Relaxed surfaces of Rb8Ta6O19 (I4/m)

Miller indices refer to the conventional cell with roughly a = 9.6 Å, c = 13.5 Å. A slab's termination, or an adsorbate's site, needn't be the most stable one. Unless it was free, the lattice is the bulk crystal's, which may come from another functional.

A (001) slab (38 O, 16 Rb and 12 Ta atoms), relaxed in r2SCAN:
66
Lattice="9.7854 0 0 0 9.7854 0 0 0 30.8603" pbc="T T F"
O 0 0 7.918
Ta 0 0 9.678
Rb 6.153 1.537 9.84
Rb 1.537 3.633 9.84
Rb 8.248 6.153 9.84
Rb 3.633 8.248 9.84
O 1.793 0.791 10.158
O 8.994 1.793 10.158
O 0.791 7.993 10.158
O 7.993 8.994 10.158
O 3.786 1.783 12.009
O 8.003 3.786 12.009
O 1.783 6 12.009
O 6 8.003 12.009
Ta 2.177 0.961 12.11
O 7.229 0.972 12.117
Ta 8.825 2.177 12.11
O 0.972 2.557 12.117
O 8.813 7.229 12.117
Ta 0.961 7.608 12.11
O 2.557 8.813 12.117
Ta 7.608 8.825 12.11
O 0 0 12.153
Rb 5.715 2.224 13.992
Rb 2.224 4.07 13.992
Rb 7.562 5.715 13.992
Rb 4.07 7.562 13.992
O 1.8 0.821 14.066
O 8.965 1.8 14.066
O 0.821 7.985 14.066
O 7.985 8.965 14.066
Ta 0 0 14.413
O 4.893 4.893 14.626
O 0 0 16.234
Ta 4.893 4.893 16.447
O 5.713 3.092 16.795
O 3.092 4.072 16.795
O 6.693 5.713 16.795
O 4.072 6.693 16.795
Rb 2.669 0.823 16.868
Rb 8.963 2.669 16.868
Rb 0.823 7.116 16.868
Rb 7.116 8.963 16.868
O 3.921 2.336 18.744
O 7.449 3.921 18.744
O 4.893 4.893 18.708
O 2.336 5.865 18.744
O 5.865 7.449 18.744
Ta 5.853 2.715 18.751
Ta 2.715 3.932 18.751
Ta 7.07 5.853 18.751
Ta 3.932 7.07 18.751
O 6.675 1.107 18.851
O 1.107 3.11 18.851
O 8.679 6.675 18.851
O 3.11 8.679 18.851
O 5.684 3.1 20.702
O 3.1 4.101 20.702
O 6.685 5.684 20.702
O 4.101 6.685 20.702
Rb 3.356 1.26 21.02
Rb 8.525 3.356 21.02
Rb 1.26 6.43 21.02
Rb 6.43 8.525 21.02
Ta 4.893 4.893 21.182
O 4.893 4.893 22.943
